Relaxed structures from a DFT study of interstitial F at the (211) twin boundary in θ-CuAl2

They can include metastable forms and reference structures, such as a clean host or a free molecule. Learned potentials proposed many of the starting structures, and made any amorphous part.

A slab (Al96Cu48F), relaxed in r2SCAN with the first 24 atoms held:
145
Lattice="6.8402 -4.8015 0 1.689 9.603 0 0 0 39.64" pbc="T T F"
Cu 1.571 2.317 17.955
Cu 2.416 7.118 17.955
Al 5.417 0.649 18.338
Al 6.262 5.45 18.338
Al 0.703 0.057 18.611
Al 1.547 4.858 18.611
Al 2.96 -1.743 18.666
Al 3.805 3.059 18.666
Al 6.166 -2.003 18.966
Al 7.01 2.799 18.966
Cu 3.075 0.682 19.226
Cu 3.92 5.484 19.226
Cu 1.445 2.041 20.403
Cu 2.289 6.843 20.403
Al 4.431 -0.789 20.708
Al 5.276 4.013 20.708
Al 5.963 -3.666 20.989
Al 6.808 1.135 20.989
Al 1.511 -0.405 21.178
Al 2.356 4.396 21.178
Al 3.778 1.839 21.382
Al 4.623 6.64 21.382
Cu 6.763 -1.296 21.505
Cu 7.607 3.505 21.505
Cu 6.271 -1.973 6.479
Cu 7.116 2.829 6.479
Al 3.36 1.129 6.888
Al 4.201 5.929 6.884
Al 6.203 0.476 6.985
Al 7.047 5.279 6.981
Al 1.706 3.536 7.054
Al 2.55 8.337 7.055
Al 4.05 -1.525 7.247
Al 4.895 3.28 7.246
Cu 0.911 1.22 7.473
Cu 1.755 6.022 7.473
Cu 2.389 -0.257 8.721
Cu 3.233 4.545 8.722
Al 6.265 -2.081 8.969
Al 7.11 2.721 8.969
Al 4.764 0.569 9.303
Al 5.609 5.371 9.3
Al 2.395 2.204 9.426
Al 3.24 7.005 9.425
Al 0.068 0.076 9.655
Al 0.912 4.877 9.655
Cu 3.915 -1.746 9.848
Cu 4.76 3.056 9.848
Cu 5.395 -3.218 11.072
Cu 6.24 1.585 11.072
Al 2.409 -0.236 11.27
Al 3.253 4.566 11.27
Al 0.891 2.427 11.591
Al 1.736 7.228 11.592
Al 5.386 -0.746 11.687
Al 6.231 4.056 11.686
Al 3.903 1.906 11.993
Al 4.747 6.707 11.993
Cu 0.053 0.096 12.218
Cu 0.897 4.898 12.218
Cu 2.397 3.428 13.383
Cu 3.241 8.229 13.383
Al 5.399 -3.16 13.616
Al 6.243 1.641 13.616
Al 3.895 -0.514 13.931
Al 4.739 4.288 13.931
Al 1.566 1.105 13.999
Al 2.41 5.906 13.999
Al 6.888 -1.026 14.345
Al 7.732 3.774 14.345
Cu 3.903 1.957 14.552
Cu 4.747 6.758 14.553
Cu 5.387 0.51 15.749
Cu 6.232 5.311 15.749
Al 2.401 3.474 15.913
Al 3.246 8.276 15.914
Al 6.879 -3.412 16.192
Al 7.724 1.389 16.192
Al 4.514 -1.815 16.405
Al 5.358 2.987 16.405
Al 3.059 0.783 16.672
Al 3.905 5.583 16.674
Cu 6.894 -0.93 16.895
Cu 7.739 3.871 16.895
Cu 5.306 0.255 22.737
Cu 6.152 5.057 22.739
Al 1.436 2.011 22.946
Al 2.281 6.815 22.948
Al 5.288 -2.232 23.384
Al 2.981 -0.615 23.354
Al 6.134 2.569 23.386
Al 3.827 4.186 23.353
Al 7.615 -0.128 23.688
Al 8.46 4.676 23.691
Cu 3.783 1.712 23.921
Cu 4.628 6.513 23.923
Cu 2.272 3.173 25.079
Cu 3.12 7.979 25.082
Al 5.277 0.172 25.285
Al 6.127 4.98 25.294
Al 6.773 -2.481 25.61
Al 7.625 2.327 25.613
Al 2.281 0.71 25.741
Al 3.127 5.51 25.737
Al 3.781 -1.953 26.032
Al 4.625 2.857 26.023
Cu 7.616 -0.158 26.238
Cu 8.466 4.653 26.245
Cu 5.28 -3.488 27.423
Cu 6.118 1.318 27.399
Al 2.281 3.12 27.643
Al 3.127 7.936 27.647
Al 6.106 -1.153 28.034
Al 3.77 0.47 27.974
Al 6.964 3.642 28.037
Al 4.615 5.278 27.961
Al 1.635 5.788 28.328
Al 0.792 0.98 28.39
Cu 3.766 -2 28.577
Cu 4.622 2.809 28.561
Cu 2.296 -0.533 29.829
Cu 3.14 4.281 29.794
Al 5.294 -3.485 29.963
Al 6.131 1.311 29.96
Al 0.78 3.399 30.197
Al 1.629 8.215 30.218
Al 3.162 1.791 30.338
Al 3.968 6.597 30.358
Al 4.668 -0.846 30.646
Al 5.466 3.945 30.665
Cu 1.582 5.75 30.835
Cu 0.781 0.924 30.965
Cu 6.156 -2.337 32.118
Cu 6.974 2.429 32.15
Al 2.51 -0.199 32.444
Al 3.261 4.471 32.402
Al 7.564 4.812 32.428
Al 6.995 -0.045 32.616
Al 5.453 6.473 32.625
Al 4.591 1.681 32.678
Al 1.734 2.358 32.752
Al 2.466 6.952 32.789
Cu 4.701 -0.772 33.136
Cu 5.451 3.988 33.179
F 3.095 8.412 33.634
